Relaxed structures: Fm-3m Ag(100) on Fm-3m LiF(100)

1 cell of Ag(100) on 1 of LiF(100), with [01-1] along [011]; the film is strained by −2.9% and −2.9% in the plane and +3.8% along its normal. The learned potential PET-MAD placed the film on the substrate, for up to three pairs of terminations. DFT then relaxed up to 6 Å on each side of the interface, with the rest of the substrate held and the rest of the film rigid, and the same atoms of each slab alone.

The interface (Ag6F9Li9), relaxed in r2SCAN+rVV10:
24
Lattice="2.8046 0 0 0 2.8046 0 0 0 43.2" pbc="T T F"
F 1.407 1.402 7.043
Li 0.002 2.803 7.125
Li 1.407 1.404 9.059
F 0.003 2.804 9.069
Li 0 0 11.058
F 1.402 1.402 11.058
F 0 0 13.041
Li 1.402 1.402 13.041
Li 0 0 15.025
F 1.402 1.402 15.025
F 0 0 17.008
Li 1.402 1.402 17.008
Li 2.801 0.002 18.994
F 1.402 1.404 18.996
F 2.804 0.003 20.988
Li 1.4 1.406 20.989
Li 2.803 0.004 22.98
F 1.401 1.407 22.989
Ag 1.399 1.419 25.723
Ag 2.803 0.017 27.779
Ag 1.4 1.418 29.882
Ag 2.803 0.017 32.004
Ag 1.395 1.414 34.127
Ag 2.797 0.013 36.219

The strained slab of Fm-3m Ag(100) alone (Ag6), relaxed in r2SCAN+rVV10:
6
Lattice="2.8046 0 0 0 2.8046 0 0 0 24" pbc="T T F"
Ag 1.401 1.424 6.78
Ag 2.804 0.021 8.838
Ag 1.402 1.423 10.936
Ag 0.001 0.022 13.059
Ag 1.397 1.418 15.182
Ag 2.799 0.017 17.275
